Relaxed structures: F-43m GaSb(110) on Pnma GeSe(001)

3 cells of GaSb(110) on 2 of GeSe(001), with [1-1-2] along [010]; the film is strained by +3.0% and +1.2% in the plane and −0.9% along its normal. The learned potential PET-MAD placed the film on the substrate, for up to three pairs of terminations. DFT then relaxed up to 6 Å on each side of the interface, with the rest of the substrate held and the rest of the film rigid, and the same atoms of each slab alone.

The strained slab of F-43m GaSb(110) alone (33 Ga and 33 Sb atoms), relaxed in r2SCAN+rVV10:
66
Lattice="7.5709 0 0 0 10.9043 0 0 0 35.84" pbc="T T F"
Sb 0.948 2.023 7.009
Sb 5.995 5.658 7.01
Sb 3.471 9.293 7.01
Ga 6.219 3.112 7.753
Ga 3.696 6.747 7.753
Ga 1.172 10.382 7.753
Ga 2.038 2.848 9.304
Ga 7.085 6.482 9.304
Ga 4.562 10.117 9.304
Sb 4.548 1.911 9.387
Sb 2.025 5.545 9.387
Sb 7.072 9.18 9.387
Sb 0.803 1.94 11.489
Ga 5.856 2.87 11.514
Sb 5.851 5.575 11.489
Ga 3.333 6.505 11.514
Sb 3.327 9.21 11.489
Ga 0.809 10.14 11.513
Sb 4.57 1.937 13.641
Ga 2.062 2.869 13.641
Sb 2.046 5.572 13.641
Ga 7.109 6.504 13.641
Sb 7.094 9.207 13.641
Ga 4.585 10.139 13.641
Sb 0.785 1.937 15.78
Ga 5.847 2.869 15.781
Sb 5.832 5.572 15.78
Ga 3.324 6.504 15.781
Sb 3.308 9.207 15.78
Ga 0.8 10.139 15.781
Sb 4.57 1.937 17.92
Ga 2.062 2.869 17.92
Sb 2.046 5.572 17.92
Ga 7.109 6.504 17.92
Sb 7.094 9.207 17.92
Ga 4.585 10.139 17.92
Sb 0.785 1.937 20.06
Ga 5.847 2.869 20.06
Sb 5.832 5.572 20.06
Ga 3.324 6.504 20.06
Sb 3.308 9.207 20.06
Ga 0.8 10.139 20.06
Sb 4.57 1.937 22.199
Ga 2.062 2.869 22.2
Sb 2.046 5.572 22.199
Ga 7.109 6.504 22.2
Sb 7.094 9.207 22.199
Ga 4.585 10.139 22.2
Ga 5.856 2.877 24.332
Ga 3.332 6.512 24.332
Ga 0.808 10.147 24.332
Sb 0.802 1.948 24.352
Sb 5.85 5.583 24.352
Sb 3.326 9.218 24.352
Sb 4.546 1.922 26.456
Sb 2.023 5.557 26.456
Sb 7.07 9.192 26.456
Ga 2.038 2.856 26.556
Ga 7.085 6.49 26.556
Ga 4.561 10.125 26.556
Ga 6.206 3.136 28.094
Ga 3.682 6.77 28.094
Ga 1.159 10.405 28.094
Sb 0.935 2.043 28.85
Sb 5.982 5.678 28.85
Sb 3.458 9.313 28.85
